Relaxed structures: P21/m MoTe2(001) on Fm-3m YH2(111)

2 cells of MoTe2(001) on 4 of YH2(111), with [010] along [10-1]; the film is strained by +5.0% and +0.4% in the plane and −3.9% along its normal. The learned potential PET-MAD placed the film on the substrate, for up to three pairs of terminations. DFT then relaxed up to 6 Å on each side of the interface, with the rest of the substrate held and the rest of the film rigid, and the same atoms of each slab alone.

The interface (32 H, 8 Mo, 16 Te and 16 Y atoms), relaxed in r2SCAN+rVV10:
72
Lattice="7.342 0 0 -3.671 6.3584 0 0 0 36" pbc="T T F"
H -0.007 2.123 6.564
H 3.664 2.123 6.564
H -1.843 5.302 6.564
H 1.828 5.302 6.564
Y 1.827 3.175 7.493
Y 5.498 3.175 7.493
Y -0.009 6.354 7.493
Y 3.662 6.354 7.493
H 1.821 1.056 8.173
H 5.492 1.056 8.173
H -0.014 4.236 8.173
H 3.657 4.236 8.173
H 1.827 3.178 9.687
H 5.498 3.178 9.687
H -0.009 6.357 9.687
H 3.662 6.357 9.687
Y 1.827 1.057 10.46
Y 5.498 1.057 10.46
Y -0.009 4.236 10.46
Y 3.662 4.236 10.46
H -0.008 2.118 11.204
H 3.663 2.118 11.204
H -1.843 5.298 11.204
H 1.827 5.298 11.204
H 1.828 1.058 12.725
H 5.495 1.06 12.724
H -0.008 4.242 12.723
H 3.661 4.242 12.721
Y -0.008 2.12 13.407
Y 3.663 2.121 13.417
Y -1.842 5.294 13.418
Y 1.826 5.304 13.417
H 1.826 3.179 14.245
H 5.5 3.181 14.247
H 7.334 0.004 14.261
H -0.008 6.358 14.291
H -0.008 2.122 15.623
H 3.665 2.127 15.646
H -1.838 5.297 15.661
H 1.824 5.308 15.668
Y 1.834 3.206 16.488
Y 5.493 3.2 16.491
Y 3.662 6.322 16.522
H 1.83 1.061 16.574
H 5.501 1.067 16.621
H -0.007 4.244 16.648
Y -0.003 6.354 16.594
H 3.663 4.241 16.689
Te 0.02 2.067 18.649
Te 3.629 2.23 18.827
Te -1.801 5.253 19.096
Te 1.766 5.374 19.215
Mo 5.689 2.76 20.551
Mo 1.612 2.86 20.595
Mo 0.18 0.383 20.682
Mo 3.422 0.459 20.727
Te 3.704 4.186 21.979
Te -0.092 4.326 22.141
Te 5.512 0.954 22.477
Te 1.765 1.182 22.698
Te -1.892 4.506 25.483
Te 1.779 4.506 25.483
Te -0.052 1.375 26.111
Te 3.619 1.375 26.111
Mo -0.053 3.884 27.387
Mo 3.619 3.884 27.387
Mo -1.878 6.174 27.587
Mo 1.793 6.174 27.587
Te 1.79 2.325 28.899
Te 5.461 2.325 28.899
Te -0.046 5.541 29.501
Te 3.625 5.541 29.501

The strained slab of P21/m MoTe2(001) alone (8 Mo and 16 Te atoms), relaxed in r2SCAN+rVV10:
24
Lattice="7.342 0 0 -3.671 6.3584 0 0 0 24" pbc="T T F"
Te -0.049 2.829 6.586
Te 3.622 2.829 6.581
Te -1.884 5.965 7.171
Te 1.789 5.968 7.174
Mo -1.887 3.439 8.489
Mo 1.795 3.442 8.489
Mo -0.053 1.167 8.709
Mo 3.609 1.165 8.706
Te -0.055 5 9.977
Te 3.618 5 9.978
Te 1.782 1.777 10.614
Te 5.451 1.773 10.611
Te -1.895 4.761 13.347
Te 1.776 4.761 13.347
Te -0.054 1.629 13.976
Te 3.617 1.629 13.976
Mo -0.055 4.138 15.252
Mo 3.616 4.138 15.252
Mo 1.79 0.07 15.451
Mo 5.461 0.07 15.451
Te 1.787 2.58 16.764
Te 5.458 2.58 16.764
Te -0.049 5.796 17.366
Te 3.622 5.796 17.366

The interface (32 H, 8 Mo, 16 Te and 16 Y atoms), relaxed in r2SCAN+rVV10:
72
Lattice="7.342 0 0 -3.671 6.3584 0 0 0 36" pbc="T T F"
H -0.007 2.123 6.565
H 3.664 2.123 6.565
H -1.843 5.302 6.565
H 1.828 5.302 6.565
Y 1.827 3.175 7.494
Y 5.498 3.175 7.494
Y -0.009 6.354 7.494
Y 3.662 6.354 7.494
H 1.821 1.056 8.175
H 5.492 1.056 8.175
H -0.014 4.236 8.175
H 3.657 4.236 8.175
H 1.827 3.178 9.689
H 5.498 3.178 9.689
H -0.009 6.357 9.689
H 3.662 6.357 9.689
Y 1.827 1.057 10.462
Y 5.498 1.057 10.462
Y -0.009 4.236 10.462
Y 3.662 4.236 10.462
H -0.008 2.118 11.206
H 3.663 2.118 11.206
H -1.843 5.298 11.206
H 1.827 5.298 11.206
H 1.828 1.058 12.727
H 5.496 1.057 12.725
H -0.01 4.24 12.726
H 3.659 4.238 12.724
Y -0.009 2.118 13.411
Y 3.667 2.118 13.422
Y -1.845 5.297 13.42
Y 1.822 5.296 13.421
H 7.334 0.001 14.249
H 3.664 0 14.296
H 1.825 3.177 14.266
H 5.498 3.177 14.251
H -0.01 2.119 15.627
H 3.667 2.116 15.666
H -1.848 5.295 15.651
H 1.819 5.299 15.672
Y 1.858 3.2 16.525
Y 5.48 3.175 16.493
Y 3.644 6.341 16.491
H 1.829 1.059 16.588
H -0.013 4.234 16.63
Y -0.001 6.356 16.599
H 5.495 1.058 16.657
H 3.662 4.239 16.691
Te 0.053 2.123 18.655
Te -1.961 5.27 18.838
Te 3.725 2.111 19.096
Te 1.731 5.317 19.223
Mo 0.158 0.351 20.604
Mo -1.384 3.217 20.563
Mo 1.595 2.825 20.683
Mo -0.526 6.352 20.725
Te 3.73 4.236 21.982
Te 5.383 1.089 22.155
Te 0.095 4.286 22.479
Te 1.692 1.056 22.703
Te 4.287 2.533 25.481
Te 2.452 5.712 25.481
Te 0.578 2.517 26.119
Te -1.257 5.696 26.119
Mo 5.756 1.259 27.386
Mo 3.921 4.438 27.386
Mo 2.849 1.71 27.589
Mo 1.014 4.889 27.589
Te 0.673 0.446 28.906
Te -1.162 3.625 28.906
Te 4.315 0.439 29.499
Te 2.479 3.619 29.499

The strained slab of P21/m MoTe2(001) alone (8 Mo and 16 Te atoms), relaxed in r2SCAN+rVV10:
24
Lattice="7.342 0 0 -3.671 6.3584 0 0 0 24" pbc="T T F"
Te -0.648 1.803 6.586
Te -2.484 4.982 6.581
Te 3.06 1.824 7.171
Te 1.223 5.001 7.174
Mo 5.247 3.089 8.489
Mo 3.414 6.259 8.49
Mo 0.789 2.638 8.709
Mo -1.05 5.826 8.706
Te 4.811 0.723 9.976
Te 2.977 3.9 9.977
Te 1.178 0.745 10.615
Te -0.655 3.927 10.611
Te 4.103 2.43 13.338
Te 2.268 5.609 13.338
Te 0.394 2.414 13.976
Te -1.441 5.593 13.976
Mo 5.572 1.156 15.243
Mo 3.737 4.335 15.243
Mo 2.665 1.607 15.445
Mo 0.83 4.786 15.445
Te 0.489 0.343 16.763
Te -1.346 3.522 16.763
Te 4.131 0.337 17.356
Te 2.295 3.516 17.356
